Relaxed point defects in Zr5AgHg2 (I4/mcm)

Each is one defect in a periodic cell, named by the atoms that it adds and removes. Nearby atoms may have rearranged, and its site needn't be the most stable one. Unless it was free, the lattice is the bulk crystal's, which may come from another functional.

One Hg vacancy (Ag6Hg11Zr30, net moment 19.5 μB), relaxed in r2SCAN:
47
Lattice="0 11.3421 0 5.6711 -5.6711 8.0827 22.6843 0 16.1653" pbc="T T T"
Zr 2.513 0.848 2.725
Zr 3.145 6.431 2.87
Hg 3.83 1.786 5.406
Zr 6.593 3.113 5.359
Zr 4.789 8.131 5.394
Zr 5.997 0.153 6.749
Ag 5.656 5.629 6.719
Zr 6.619 -3.237 8.083
Zr 8.82 -1.002 8.083
Zr 8.743 1.952 8.083
Zr 8.105 4.782 8.083
Hg 9.536 7.477 8.083
Ag 11.269 0.012 9.395
Zr 11.374 5.61 9.423
Zr 13.834 -0.956 10.721
Zr 12.191 2.434 10.667
Hg 9.453 3.694 10.688
Zr 14.502 4.673 10.739
Zr 10.461 -2.585 10.767
Hg 13.208 7.477 10.75
Ag 11.372 -0.056 12.107
Zr 11.287 5.561 12.078
Zr 16.958 -0.111 12.17
Zr 14.487 6.431 13.296
Zr 13.855 0.848 13.441
Hg 13.196 3.708 13.401
Hg 18.879 1.805 13.498
Zr 16.132 3.086 13.482
Hg 15.124 -1.977 13.561
Zr 17.862 8.105 13.581
Zr 17.045 -0.061 14.826
Ag 16.94 5.683 14.854
Hg 18.936 -1.921 16.166
Zr 20.218 0.933 16.166
Zr 18.014 3.186 16.166
Hg 20.994 3.88 16.166
Zr 19.608 6.539 16.166
Zr 21.952 8.761 16.166
Ag 22.669 -0.042 17.529
Zr 23.011 5.824 17.5
Hg 20.843 -3.885 18.842
Zr 23.606 -2.558 18.889
Zr 21.802 2.46 18.854
Hg 24.538 3.708 18.93
Ag 22.714 -0.056 20.224
Zr 25.176 -0.956 21.61
Zr 25.844 4.673 21.592
